Relaxed point defects in Rb2MoS4 (Pnma)

Each is one defect in a periodic cell, named by the atoms that it adds and removes. Nearby atoms may have rearranged, and its site needn't be the most stable one. Unless it was free, the lattice is the bulk crystal's, which may come from another functional.

One S vacancy (Mo8Rb16S31, charge +2), relaxed in r2SCAN+rVV10:
55
Lattice="9.6183 -6.9644 0 9.6183 6.9644 0 0 0 12.3377" pbc="T T T"
Rb 10.638 1.772 0.459
Mo 7.034 1.774 1.031
S 11.419 -1.479 1.124
S 11.413 5.024 1.108
Rb 10.977 -5.203 1.382
S 4.862 1.778 1.359
Mo 16.399 1.769 1.385
S 14.043 1.762 1.673
S 7.913 0.008 1.957
S 7.916 3.536 1.962
Rb 14.567 -1.838 2.15
Rb 4.941 -1.574 2.14
S 7.685 -3.481 2.302
S 17.32 0.075 2.325
S 10.746 1.776 3.664
Mo 12.901 1.774 3.772
Rb 10.044 -1.618 4.164
Rb 10.051 5.163 4.16
S 3.259 0.017 4.432
S 12.904 -3.389 4.48
S 9.844 -5.152 4.878
S 13.481 0.045 4.9
Rb 6.241 1.774 4.927
S 13.489 3.519 4.874
S 6.802 -1.687 5.084
S 16.425 -1.726 5.084
Mo 11.982 -5.173 5.324
Rb 16.31 1.773 5.376
Mo 7.296 -1.66 7.209
Mo 7.303 5.203 7.207
S 9.471 -1.673 7.499
S 2.737 1.767 7.473
S 9.479 5.208 7.493
Rb 3.386 -1.496 7.637
Rb 13.008 -1.922 7.664
S 6.426 0.121 8.101
S 6.429 3.422 8.097
S 6.381 -3.38 8.211
S 16.013 -0.04 8.215
Rb 9.318 1.768 8.172
Rb 9.219 -5.187 8.37
S 11.236 3.601 10.145
S 11.231 -0.067 10.159
Rb 14.022 1.765 10.242
Rb 4.414 1.769 10.349
S 11.089 -3.529 10.599
S 1.478 0.098 10.575
S 14.185 -1.788 11.137
Rb 8.052 -1.689 11.116
S 4.57 -1.644 11.127
Rb 8.057 5.227 11.119
S 7.561 1.773 11.235
Mo 2.392 -1.712 11.355
Mo 12.007 -1.717 11.371
S 7.346 -5.204 11.63

One S vacancy (Mo8Rb16S31, charge +1, atomic moments summing to 0.8 μB), relaxed in r2SCAN+rVV10:
55
Lattice="9.6183 -6.9644 0 9.6183 6.9644 0 0 0 12.3377" pbc="T T T"
Rb 10.651 1.77 0.489
Mo 7.012 1.776 1.025
S 11.417 -1.494 1.119
S 11.414 5.037 1.104
Mo 16.414 1.781 1.327
Rb 10.845 -5.208 1.376
S 4.837 1.779 1.352
S 14.056 1.768 1.656
S 7.893 0.02 1.965
S 7.896 3.528 1.965
Rb 14.565 -1.799 2.167
Rb 4.938 -1.61 2.159
S 7.689 -3.442 2.259
S 17.313 0.033 2.258
S 10.685 1.775 3.689
Mo 12.855 1.766 3.752
Rb 10.051 -1.608 4.159
Rb 10.053 5.155 4.151
S 12.899 -3.4 4.483
S 3.259 0.014 4.452
S 13.466 3.546 4.827
S 9.843 -5.161 4.913
S 13.463 0.016 4.864
Rb 6.247 1.774 4.918
S 16.452 -1.753 5.096
S 6.835 -1.662 5.097
Mo 11.98 -5.177 5.343
Rb 16.278 1.778 5.306
Mo 7.312 -1.654 7.219
Mo 7.314 5.197 7.217
S 9.489 -1.667 7.519
S 2.742 1.768 7.494
S 9.491 5.207 7.512
Rb 13.013 -1.906 7.637
Rb 3.396 -1.521 7.611
S 6.427 0.121 8.116
S 6.43 3.42 8.112
S 6.396 -3.387 8.197
S 16.019 -0.035 8.198
Rb 9.324 1.768 8.185
Rb 9.209 -5.189 8.383
S 11.25 -0.059 10.167
S 11.255 3.592 10.156
Rb 14.068 1.768 10.305
Rb 4.415 1.77 10.354
S 11.099 -3.526 10.585
S 1.483 0.095 10.564
S 14.194 -1.8 11.14
S 4.579 -1.628 11.131
Rb 8.049 -1.736 11.193
S 7.563 1.775 11.232
Rb 8.048 5.282 11.196
Mo 2.401 -1.708 11.355
Mo 12.017 -1.72 11.37
S 7.419 -5.194 11.563

One Rb vacancy (Mo8Rb15S32, charge -1), relaxed in r2SCAN+rVV10:
55
Lattice="9.6183 -6.9644 0 9.6183 6.9644 0 0 0 12.3377" pbc="T T T"
Mo 7.242 1.74 0.812
Mo 16.813 1.74 0.923
S 5.079 1.74 1.206
S 11.675 -1.72 1.263
Rb 11.181 1.743 1.347
S 14.658 1.74 1.349
S 11.676 5.203 1.262
Rb 11.179 -5.223 1.388
S 8.187 -0.032 1.651
S 8.183 3.513 1.654
S 8.127 -3.464 1.803
S 17.748 -0.021 1.798
Rb 14.856 -1.857 2.101
Rb 5.239 -1.627 2.098
Rb 9.952 -1.703 4.131
Rb 9.947 5.19 4.129
S 12.836 -3.456 4.332
S 3.215 -0.022 4.328
S 12.979 -0.021 4.363
S 12.977 3.508 4.365
S 9.901 1.741 4.742
S 9.787 -5.219 4.877
Rb 15.975 1.744 4.869
S 6.797 -1.789 4.998
S 16.413 -1.688 5.001
Mo 11.963 -5.221 5.242
Mo 12.036 1.742 5.23
Mo 7.226 -1.771 7.13
Mo 16.845 -1.704 7.132
S 2.766 1.741 7.39
S 12.359 1.739 7.396
S 9.399 -1.752 7.517
Rb 12.921 -1.76 7.462
Rb 3.3 -1.722 7.46
S 9.399 5.245 7.519
S 6.325 -3.542 8.033
S 6.291 -0.039 8.043
S 15.944 0.066 8.035
Rb 9.153 1.742 8.054
S 6.297 3.529 8.051
Rb 9.252 -5.22 8.241
Rb 4.416 1.745 10.254
Rb 14.019 1.744 10.299
S 11.115 -3.502 10.583
S 1.494 0.021 10.582
S 11.1 0.018 10.554
S 11.101 3.465 10.551
S 4.578 -1.755 11.017
Rb 8.072 -1.744 10.958
S 14.197 -1.725 11.019
S 7.612 1.742 10.995
Rb 8.073 5.224 10.963
S 7.577 -5.221 11.111
Mo 2.422 -1.751 11.446
Mo 12.041 -1.73 11.448

One Mo vacancy (Mo7Rb16S32, charge -6), relaxed in r2SCAN+rVV10:
55
Lattice="9.6183 -6.9644 0 9.6183 6.9644 0 0 0 12.3377" pbc="T T T"
Mo 16.811 1.726 0.661
Mo 7.364 1.731 0.939
S 14.638 1.718 1.118
S 11.639 -1.876 1.211
S 11.644 5.356 1.222
Rb 11.266 1.737 1.365
S 17.777 -0.014 1.538
S 5.245 1.734 1.486
S 8.153 -3.586 1.676
S 8.321 -0.074 1.711
S 8.327 3.515 1.74
Rb 5.27 -1.786 2.025
Rb 14.88 -1.72 2.015
Rb 11.531 -5.205 2.465
S 12.67 0.006 4.093
S 12.635 3.494 4.089
Rb 9.912 5.571 4.148
Rb 9.94 -2.004 4.162
S 3.451 -0.507 4.237
S 13.08 -2.963 4.256
S 9.094 -5.163 4.576
S 9.623 1.715 4.862
Rb 15.609 1.756 4.994
S 16.344 -1.978 5.051
S 6.735 -1.49 5.061
Mo 11.82 1.743 5.098
Rb 5.384 1.738 5.422
Mo 7.276 5.163 7.145
Mo 7.278 -1.671 7.157
S 12.537 1.756 7.225
Rb 12.929 -1.96 7.37
Rb 3.31 -1.517 7.359
S 9.471 -1.68 7.495
S 9.472 5.176 7.475
Rb 9.492 -5.211 7.753
S 3.05 1.743 7.793
S 6.371 -3.472 7.998
S 15.991 -0.002 7.995
S 6.433 0.024 8.234
Rb 9.37 1.746 8.193
S 6.439 3.463 8.222
Rb 14.005 1.745 10.125
S 11.154 -3.463 10.417
S 1.534 -0.023 10.429
Rb 4.414 1.738 10.547
S 11.101 0.06 10.602
S 11.1 3.416 10.621
S 7.618 -5.185 10.834
Rb 8.112 -1.784 10.94
Rb 8.107 5.266 10.899
S 4.617 -1.754 11.038
S 14.233 -1.736 11.021
S 7.625 1.745 11.101
Mo 12.036 -1.756 11.408
Mo 2.418 -1.73 11.422

One Mo vacancy (Mo7Rb16S32, charge -4), relaxed in r2SCAN+rVV10:
55
Lattice="9.6183 -6.9644 0 9.6183 6.9644 0 0 0 12.3377" pbc="T T T"
Mo 16.562 1.744 0.803
Mo 7.31 1.76 0.997
S 14.381 1.719 1.136
S 11.579 -1.788 1.181
S 11.578 5.291 1.206
Rb 11.083 1.738 1.316
S 5.173 1.772 1.372
Rb 10.869 -5.187 1.488
S 17.481 0.038 1.802
S 7.831 -3.553 1.879
S 8.175 -0.055 1.893
S 8.199 3.547 1.912
Rb 14.751 -1.889 2.138
Rb 5.119 -1.541 2.17
S 12.919 -4.133 3.846
S 3.297 0.769 3.799
Rb 9.945 -2.117 4.097
Rb 9.971 5.702 4.119
S 12.757 -0.042 4.222
S 12.755 3.542 4.277
S 9.238 -5.17 4.514
S 9.745 1.732 4.917
Rb 15.768 1.739 4.908
S 16.345 -1.869 5.098
S 6.725 -1.593 5.105
Mo 11.908 1.735 5.185
Rb 5.94 1.727 5.359
Rb 13.029 -2.117 7.209
Mo 7.354 -1.734 7.202
Mo 7.354 5.2 7.198
S 12.464 1.697 7.299
S 9.551 -1.68 7.429
Rb 3.427 -1.548 7.42
S 9.55 5.134 7.427
S 3.378 1.653 7.564
Rb 9.738 -5.231 7.685
S 6.525 -3.544 8.08
S 16.16 0.037 8.105
S 6.493 -0.056 8.279
Rb 9.325 1.733 8.26
S 6.491 3.513 8.262
Rb 14.032 1.733 10.163
S 11.166 -3.486 10.434
S 1.562 -0.001 10.441
S 11.13 0.032 10.514
Rb 4.505 1.749 10.457
S 11.134 3.449 10.539
S 7.593 -5.186 11.034
S 14.23 -1.73 11.042
S 4.616 -1.758 11.07
Rb 8.113 -1.777 11.117
Rb 8.116 5.29 11.092
S 7.738 1.761 11.178
Mo 2.432 -1.732 11.412
Mo 12.048 -1.748 11.385

One interstitial Rb atom (Mo8Rb17S32, charge +1), relaxed in r2SCAN+rVV10:
57
Lattice="9.6183 -6.9644 0 9.6183 6.9644 0 0 0 12.3377" pbc="T T T"
Rb 8.98 5.237 0.273
Mo 7.187 1.738 1.037
Mo 16.803 1.753 1.043
S 11.481 -1.741 1.242
S 5.018 1.62 1.335
S 14.634 1.879 1.334
S 11.929 5.221 1.272
Rb 11.2 -5.182 1.432
Rb 11.198 1.703 1.429
S 8.161 -3.362 1.61
S 8.161 -0.112 1.607
Rb 14.645 -1.737 2.002
Rb 5.32 -1.734 2.119
S 17.596 0.255 2.409
S 7.987 3.238 2.398
Rb 9.97 -1.742 4.168
Rb 10.099 5.223 4.173
S 12.919 -3.452 4.418
S 3.278 -0.004 4.392
S 12.92 -0.033 4.421
S 12.894 3.484 4.385
S 16.423 -1.747 4.65
S 9.825 -5.182 4.896
Rb 6.259 1.618 4.856
S 9.824 1.696 4.892
Rb 15.873 1.867 4.863
S 6.812 -1.74 5.015
Mo 11.982 -5.207 5.302
Mo 11.982 1.725 5.3
Mo 16.705 -1.746 6.771
Mo 7.231 -1.742 7.159
S 9.233 5.217 7.314
Rb 3.28 -1.742 7.485
S 9.385 -1.741 7.541
Rb 12.763 -1.742 7.528
S 2.746 1.729 7.452
S 12.364 1.755 7.45
S 15.735 0.031 7.615
S 6.118 3.443 7.616
S 6.324 -3.502 8.071
S 6.323 0.015 8.073
Rb 9.178 -5.284 8.23
Rb 9.176 1.792 8.226
Rb 7.365 5.22 10.035
Rb 14.092 1.684 10.298
Rb 4.473 1.796 10.298
S 10.996 -3.518 10.548
S 10.995 0.034 10.548
S 1.611 0.005 10.581
S 11.227 3.475 10.579
S 4.725 -1.746 10.94
Rb 8.05 -1.744 10.905
S 14.044 -1.741 11.064
S 17.324 1.264 11.306
S 7.706 2.216 11.298
Mo 2.602 -1.744 11.422
Mo 11.873 -1.741 11.435

S in place of one Rb atom (Mo8Rb15S33, charge +1), loosely relaxed in r2SCAN+rVV10:
56
Lattice="9.6183 -6.9644 0 9.6183 6.9644 0 0 0 12.3377" pbc="T T T"
Rb 10.987 1.712 0.885
Mo 16.748 1.693 0.938
Mo 7.117 1.745 0.968
S 11.621 -1.72 1.151
S 11.616 5.072 1.163
Rb 11.109 -5.257 1.29
S 14.574 1.664 1.307
S 4.943 1.754 1.274
S 17.689 -0.07 1.792
S 7.999 -3.528 1.918
S 7.979 -0.028 1.907
S 8.019 3.478 1.929
Rb 14.751 -1.754 2.043
Rb 5.117 -1.788 2.138
Rb 9.98 -1.86 3.923
S 9.89 1.673 4.068
Rb 10.042 5.23 4.087
S 12.929 -3.479 4.359
S 3.346 -0.044 4.405
S 12.891 -0.091 4.687
Rb 15.904 1.758 4.75
S 9.865 -5.271 4.846
Rb 6.38 1.899 4.828
S 16.454 -1.639 4.892
S 6.801 -1.528 5.14
S 12.802 3.394 5.129
Mo 11.639 1.56 5.289
Mo 2.403 1.723 5.259
Mo 16.842 -1.616 7.036
S 9.7 -2.158 7.146
Mo 7.621 -1.613 7.141
S 10.821 1.113 7.421
S 2.815 1.756 7.411
S 9.374 5.332 7.434
Rb 12.974 -1.872 7.619
S 8.883 1.894 7.562
Rb 3.219 -1.543 7.672
S 15.887 0.16 7.893
S 6.362 3.556 7.937
Rb 9.249 -5.283 8.282
S 7.592 0.401 8.253
S 6.437 -2.907 8.4
Rb 14.081 1.717 10.241
Rb 4.556 1.75 10.265
S 11.271 3.506 10.31
S 11.208 -0.054 10.401
S 11.213 -3.557 10.479
S 1.602 0.031 10.54
S 14.283 -1.772 11.012
Rb 8.178 5.158 10.958
S 7.603 -5.198 11.148
S 4.69 -1.716 11.065
S 7.709 1.775 11.211
Rb 8.241 -1.727 11.258
Mo 2.508 -1.764 11.378
Mo 12.112 -1.781 11.359

S in place of one Rb atom (Mo8Rb15S33, charge -1), loosely relaxed in r2SCAN+rVV10:
56
Lattice="9.6183 -6.9644 0 9.6183 6.9644 0 0 0 12.3377" pbc="T T T"
Mo 7.244 1.715 0.803
Mo 16.814 1.716 0.885
S 11.659 -1.771 1.225
S 5.085 1.714 1.221
S 11.685 5.158 1.189
Rb 11.186 1.694 1.299
S 14.658 1.692 1.298
Rb 11.168 -5.258 1.353
S 8.196 -0.06 1.634
S 8.199 3.489 1.627
S 17.762 -0.049 1.729
S 8.11 -3.494 1.8
Rb 14.852 -1.89 2.078
Rb 5.242 -1.651 2.053
Rb 10.014 5.18 4.043
Rb 9.91 -1.699 4.098
S 12.786 -3.434 4.299
S 3.222 0.004 4.261
S 12.936 -0.015 4.277
S 12.951 3.51 4.272
S 9.879 1.755 4.747
S 9.774 -5.246 4.848
S 16.557 -1.365 4.796
Rb 15.938 1.833 4.89
S 6.752 -1.708 5.014
Mo 11.948 -5.22 5.206
Mo 12.024 1.751 5.168
S 6.596 2.892 6.543
Mo 7.229 5.159 6.919
Mo 7.229 -1.796 7.135
S 12.414 1.753 7.325
Rb 3.337 -1.719 7.36
Rb 12.838 -1.729 7.402
S 2.767 1.729 7.352
S 9.359 5.181 7.423
S 9.406 -1.82 7.485
S 6.318 -3.586 7.992
S 15.921 -0.067 7.959
S 6.337 -0.095 8.142
Rb 9.232 1.678 8.099
Rb 9.225 -5.29 8.189
S 6.037 3.696 8.386
Rb 14.051 1.657 10.235
Rb 4.367 1.607 10.296
S 1.479 -0.065 10.495
S 11.144 -0.055 10.496
S 11.105 3.379 10.506
S 11.13 -3.573 10.556
S 4.577 -1.826 10.949
Rb 8.087 5.207 10.916
Rb 8.099 -1.777 10.958
S 14.226 -1.814 11.03
S 7.592 1.705 10.986
S 7.595 -5.222 11.073
Mo 12.062 -1.803 11.417
Mo 12.04 5.142 11.374

S in place of one Mo atom (Mo7Rb16S33, charge +2), loosely relaxed in r2SCAN+rVV10:
56
Lattice="9.6183 -6.9644 0 9.6183 6.9644 0 0 0 12.3377" pbc="T T T"
Rb 10.695 -5.239 0.644
Mo 16.731 1.69 0.996
S 11.471 -1.945 1.128
Mo 6.974 1.594 1.178
S 11.553 5.458 1.193
S 4.72 1.308 1.329
S 14.559 1.723 1.331
Rb 11.05 1.692 1.355
S 17.582 -0.153 1.784
Rb 14.606 -1.54 2.025
S 8.008 -0.122 1.988
S 8.028 -3.603 2.057
Rb 5.096 -1.955 2.153
S 7.523 3.305 2.361
S 3.264 1.981 3.073
Rb 9.869 5.108 4.055
Rb 10.079 -1.797 4.19
S 13.551 -3.712 4.358
S 12.954 0.012 4.459
S 12.877 3.601 4.505
S 10.366 -5.332 4.574
S 9.864 1.716 4.866
Rb 15.929 1.753 4.93
S 16.329 -1.663 5.006
S 6.833 -1.799 5.059
Rb 6.643 1.528 5.167
Mo 12.003 1.776 5.328
S 2.227 0.743 5.602
S 3.427 2.088 6.436
Mo 7.222 5.222 7.12
Mo 7.294 -1.818 7.198
S 9.397 5.145 7.417
S 9.462 -1.789 7.523
S 12.339 1.767 7.481
Rb 3.355 -1.913 7.676
Rb 12.933 -1.517 7.656
S 6.266 3.465 8.015
Rb 9.37 -5.265 8.071
S 6.423 -3.602 8.079
S 16.03 0.023 8.101
S 6.377 -0.093 8.175
Rb 9.196 1.75 8.354
S 11.212 -3.451 10.219
S 1.608 -0.083 10.237
Rb 4.448 1.734 10.22
Rb 14.063 1.735 10.345
S 11.116 0.035 10.551
S 11.113 3.409 10.66
Rb 8.07 5.301 10.953
S 4.596 -1.816 11.108
Rb 8.095 -1.744 11.095
S 14.195 -1.713 11.066
S 7.629 -5.153 11.206
Mo 12.022 -1.77 11.356
Mo 2.427 -1.74 11.412
S 7.552 1.857 11.439

S in place of one Mo atom (Mo7Rb16S33, charge +4), loosely relaxed in r2SCAN+rVV10:
56
Lattice="9.6183 -6.9644 0 9.6183 6.9644 0 0 0 12.3377" pbc="T T T"
Rb 10.857 -5.381 1.006
Mo 16.75 1.665 1.027
Mo 7.047 1.678 1.122
S 11.441 5.115 1.081
Rb 11.021 1.67 1.186
S 11.577 -1.905 1.326
S 4.711 1.799 1.294
S 14.577 1.68 1.383
Rb 14.794 -1.751 1.834
S 8.035 -3.521 1.907
Rb 5.031 -2.014 1.995
S 7.865 -0.1 2.003
S 17.618 -0.07 2.033
S 7.955 3.375 2.101
S 3.967 0.919 3.026
Rb 10.054 5.165 4.009
S 13.278 0.033 4.134
Rb 9.944 -1.799 4.162
S 10.318 -5.24 4.508
S 12.991 3.557 4.637
S 10.039 1.639 4.828
Rb 16.183 1.88 4.817
S 6.71 -1.732 4.996
S 15.98 -1.701 4.953
S 2.532 1.206 4.997
S 13.916 -1.706 5.085
Rb 6.526 1.635 5.106
Mo 12.144 1.71 5.345
S 3.306 2.173 6.517
Mo 7.17 -1.81 7.135
Mo 16.653 -1.728 7.214
S 9.195 5.179 7.265
S 9.34 -1.8 7.462
S 12.436 1.556 7.457
Rb 3.319 -1.842 7.679
S 6.304 -3.614 7.996
Rb 9.336 -5.205 8.148
Rb 12.597 -1.75 8.057
S 6.279 -0.077 8.118
S 6.198 3.483 8.139
S 15.911 0.03 8.172
Rb 9.167 1.609 8.306
Rb 4.3 1.631 10.227
S 1.471 -0.105 10.304
Rb 14.03 1.681 10.443
S 11.116 3.356 10.351
S 11.037 -3.576 10.544
S 11.041 -0.066 10.649
Rb 8.001 -1.874 11.043
S 4.522 -1.811 11.013
S 14.108 -1.86 11.058
S 7.613 -5.371 11.237
S 7.492 1.726 11.349
Mo 11.969 5.124 11.298
Rb 8.134 5.174 11.263
Mo 11.954 -1.849 11.517

S in place of one Mo atom (Mo7Rb16S33, charge -2), relaxed in r2SCAN+rVV10:
56
Lattice="9.6183 -6.9644 0 9.6183 6.9644 0 0 0 12.3377" pbc="T T T"
Mo 7.216 1.685 0.826
Mo 7.244 -5.208 0.925
S 11.694 -1.628 1.227
S 5.071 1.677 1.281
Rb 11.178 1.724 1.349
S 14.704 1.762 1.349
S 11.652 5.18 1.261
S 8.176 -0.07 1.683
S 8.153 3.468 1.669
S 8.153 -3.45 1.835
S 17.809 -0.005 1.777
Rb 11.348 -4.988 1.893
Rb 14.889 -1.746 1.958
Rb 5.197 -1.733 2.103
S 12.991 -3.019 4.11
Rb 9.911 5.061 4.109
Rb 10.072 -1.725 4.153
S 12.986 0.037 4.212
S 3.062 0.077 4.296
S 12.936 3.556 4.416
S 9.861 1.689 4.755
Rb 15.986 1.716 4.893
S 9.873 -5.209 4.976
S 6.866 -1.707 4.951
S 16.373 -1.744 5.027
Rb 5.703 1.912 5.035
Mo 12.037 1.716 5.2
S 1.808 0.682 5.778
Mo 7.24 -1.737 7.099
Mo 7.26 5.226 7.147
Rb 12.964 -1.803 7.174
S 2.867 1.742 7.173
S 12.461 1.604 7.366
Rb 3.28 -1.852 7.52
S 9.393 -1.725 7.542
S 9.427 5.146 7.52
S 6.329 -3.519 7.97
S 6.289 -0.002 8.001
S 16.021 0.038 8.07
Rb 9.257 1.719 8.119
S 6.316 3.487 8.076
Rb 9.324 -5.169 8.292
Rb 4.329 1.732 10.242
Rb 14.026 1.701 10.28
S 11.095 0.032 10.511
S 11.11 3.445 10.543
S 11.08 -3.523 10.649
S 1.463 -0.01 10.598
S 4.579 -1.751 11.023
Rb 8.102 -1.749 10.976
S 14.203 -1.734 10.976
S 7.547 1.683 11.001
Rb 8.057 5.203 10.973
S 7.585 -5.186 11.106
Mo 12.035 -1.718 11.42
Mo 12.033 5.2 11.453

S in place of one Mo atom (Mo7Rb16S33, charge +1, atomic moments summing to 0.6 μB), loosely relaxed in r2SCAN+rVV10:
56
Lattice="9.6183 -6.9644 0 9.6183 6.9644 0 0 0 12.3377" pbc="T T T"
Mo 7.157 1.616 0.897
Mo 16.789 1.672 0.931
Rb 10.989 -5.288 1.104
S 11.585 -1.856 1.238
S 4.984 1.54 1.233
S 11.618 5.268 1.232
S 14.626 1.688 1.332
Rb 11.115 1.707 1.355
S 8.115 -0.12 1.8
S 17.684 -0.122 1.778
S 8 3.398 1.828
S 8.103 -3.573 1.892
Rb 5.188 -1.861 2.036
Rb 14.77 -1.744 2.042
S 13.035 -4.175 3.727
Rb 9.864 5.074 4.082
Rb 10.125 -1.855 4.193
S 12.923 3.551 4.427
S 12.994 -0.033 4.521
S 9.994 -5.326 4.722
Rb 6.578 1.562 4.729
S 9.888 1.678 4.808
Rb 15.995 1.697 4.825
S 6.89 -1.839 4.907
S 16.328 -1.795 4.964
Mo 12.026 1.761 5.299
S 13.521 -3.587 5.506
S 1.991 0.699 5.488
S 2.971 1.788 6.85
Mo 7.223 -1.787 7.07
Mo 16.767 -1.769 7.103
S 9.374 -1.749 7.528
S 12.308 1.841 7.464
S 9.31 5.087 7.478
Rb 3.248 -1.846 7.645
Rb 12.799 -1.39 7.833
S 6.252 -0.02 7.896
S 6.313 -3.545 7.968
S 15.945 0.043 7.986
S 6.118 3.488 7.987
Rb 9.289 -5.26 8.137
Rb 9.138 1.716 8.214
Rb 4.42 1.681 10.247
Rb 14.051 1.728 10.335
S 11.16 -3.512 10.438
S 1.527 -0.046 10.421
S 11.104 0.004 10.596
S 11.094 3.413 10.583
S 4.57 -1.819 11.02
Rb 8.093 -1.818 11.006
Rb 8.065 5.18 11.005
S 7.616 -5.245 11.127
S 14.193 -1.741 11.068
S 7.594 1.657 11.098
Mo 12.03 -1.779 11.443
Mo 12.03 5.188 11.422

S in place of one Mo atom (Mo7Rb16S33, charge +3, atomic moments summing to 0.6 μB), loosely relaxed in r2SCAN+rVV10:
56
Lattice="9.6183 -6.9644 0 9.6183 6.9644 0 0 0 12.3377" pbc="T T T"
Mo 7.126 1.65 0.932
Rb 10.824 -5.341 1.023
Mo 16.724 1.669 1.032
S 4.803 1.762 1.051
S 11.484 5.215 1.126
S 11.54 -1.989 1.327
Rb 11.101 1.693 1.388
S 14.562 1.703 1.362
S 7.956 -0.132 1.814
S 8.022 -3.528 1.912
S 7.956 3.372 1.937
Rb 5.069 -1.945 1.991
Rb 14.692 -1.737 2.037
S 17.569 -0.082 2.044
S 4.041 1.111 2.826
Rb 9.958 5.221 4.046
Rb 10.04 -1.786 4.232
S 12.907 0.141 4.273
S 12.897 3.711 4.471
Rb 6.666 1.295 4.839
Rb 15.894 1.729 4.811
S 10.58 -5.281 4.936
S 9.86 1.864 4.859
S 6.805 -1.952 4.966
S 6.368 4.562 5.066
S 2.844 1.2 5.245
Mo 12.014 1.876 5.256
S 13.923 -2.652 5.364
S 3.838 2.609 6.45
Mo 7.139 -1.831 7.124
Mo 7.085 5.122 7.254
S 9.237 5.24 7.344
S 12.41 1.816 7.401
Rb 3.223 -1.822 7.605
S 9.292 -1.797 7.551
S 6.201 -0.015 7.918
S 15.805 0.003 7.884
Rb 12.58 -1.392 8.009
S 6.236 -3.56 8.071
Rb 9.214 -5.217 8.192
Rb 9.222 1.622 8.237
S 6.384 3.529 8.493
Rb 4.253 1.631 10.122
S 1.433 -0.087 10.303
Rb 13.989 1.686 10.388
S 11.07 -3.532 10.469
S 11.054 3.373 10.474
S 10.999 -0.023 10.756
Rb 7.998 -1.882 11.019
S 4.494 -1.794 10.99
S 14.107 -1.785 11.115
S 7.581 -5.362 11.233
S 7.562 1.712 11.166
Rb 8.097 5.196 11.277
Mo 11.947 5.16 11.326
Mo 11.948 -1.831 11.528

Rb in place of one S atom (Mo8Rb17S31, charge +1), relaxed in r2SCAN+rVV10:
56
Lattice="9.6183 -6.9644 0 9.6183 6.9644 0 0 0 12.3377" pbc="T T T"
Mo 7.291 1.614 0.865
Mo 16.824 1.616 0.933
S 11.655 5.258 1.223
S 5.136 1.622 1.346
Rb 11.189 1.847 1.308
Rb 11.21 -5.233 1.431
S 11.864 -1.615 1.44
S 14.672 1.496 1.419
Rb 15.108 -2.056 1.718
S 8.237 -0.16 1.686
S 17.854 -0.126 1.714
S 8.262 3.354 1.743
S 8.09 -3.579 1.849
Rb 5.219 -1.764 2.02
Rb 9.868 -1.818 4.142
Rb 10.01 5.267 4.122
Rb 13.579 -0.27 4.157
S 13.022 3.335 4.164
S 3.322 0.004 4.413
S 12.922 -3.403 4.489
S 9.725 1.65 4.694
S 16.438 -1.723 4.795
Rb 6.326 1.773 4.807
S 9.864 -5.23 4.876
Rb 16.183 2.036 4.902
S 6.755 -1.613 4.99
Mo 12.013 -5.219 5.319
Mo 11.679 2.223 5.449
Mo 16.725 -1.687 6.981
Mo 7.184 -1.66 7.136
S 12.457 1.449 7.319
S 9.351 -1.69 7.516
S 2.737 1.694 7.47
S 9.244 5.321 7.465
Rb 3.22 -1.725 7.574
Rb 12.716 -1.918 7.845
S 15.726 0.066 7.794
S 6.202 3.509 7.872
S 6.278 -3.438 8.01
S 6.277 0.08 8.057
Rb 9.208 1.8 8.203
Rb 9.173 -5.205 8.264
Rb 13.987 1.751 10.29
Rb 4.408 1.752 10.352
S 1.49 0.045 10.527
S 11.11 3.484 10.518
S 11.05 0.016 10.698
S 11.068 -3.488 10.811
Rb 8.115 5.183 10.893
Rb 8.043 -1.807 10.972
S 4.573 -1.729 11.008
S 14.149 -1.707 10.955
S 7.602 1.667 11.047
S 7.519 -5.271 11.114
Mo 2.415 -1.716 11.413
Mo 12.039 -1.696 11.585

Mo in place of one S atom (Mo9Rb16S31, charge +2), loosely relaxed in r2SCAN+rVV10:
56
Lattice="9.6183 -6.9644 0 9.6183 6.9644 0 0 0 12.3377" pbc="T T T"
Rb 11.396 -5.217 0.567
Mo 7.236 1.731 0.947
S 11.58 -1.839 1.095
S 11.583 5.323 1.087
Mo 7.265 -5.231 1.258
S 5.064 1.727 1.296
Rb 11.162 1.744 1.283
S 14.772 1.718 1.693
S 8.119 -0.05 1.835
S 8.112 3.493 1.875
Rb 5.163 -1.664 2.134
Rb 14.767 -1.851 2.158
S 17.912 -0.051 2.293
S 8.287 -3.494 2.39
Mo 9.26 -5.276 3.341
Rb 9.933 -1.439 4.228
Rb 9.929 4.915 4.237
S 3.015 -0.104 4.284
S 12.899 0.001 4.271
S 12.898 3.478 4.262
S 12.638 -3.373 4.378
Mo 11.544 -5.225 4.481
S 9.837 1.738 4.93
Rb 6.268 1.753 4.89
S 6.745 -1.83 5.096
S 16.37 -1.631 5.11
Mo 12.015 1.74 5.231
Rb 15.669 1.748 5.413
S 9.514 -5.3 5.602
Mo 7.283 -1.725 7.213
Mo 7.289 5.227 7.226
S 12.561 1.744 7.35
Rb 3.378 -1.856 7.494
S 9.454 -1.679 7.53
Rb 13.005 -1.615 7.502
S 9.46 5.172 7.54
S 6.362 0.063 8.045
S 6.365 3.442 8.06
Rb 9.335 1.746 8.244
S 6.445 -3.435 8.275
S 16.077 -0.021 8.287
Rb 9.256 -5.197 8.669
S 11.455 -3.373 10.181
S 1.826 -0.091 10.179
Rb 4.612 1.744 10.275
Rb 14.245 1.749 10.447
S 11.34 0.101 10.478
S 11.335 3.397 10.465
Rb 8.29 -1.612 11.004
Rb 8.289 5.125 11.033
S 4.779 -1.84 11.153
S 14.401 -1.628 11.17
S 7.734 1.756 11.162
Mo 2.598 -1.786 11.339
Mo 12.22 -1.682 11.349
S 7.85 -5.163 11.526
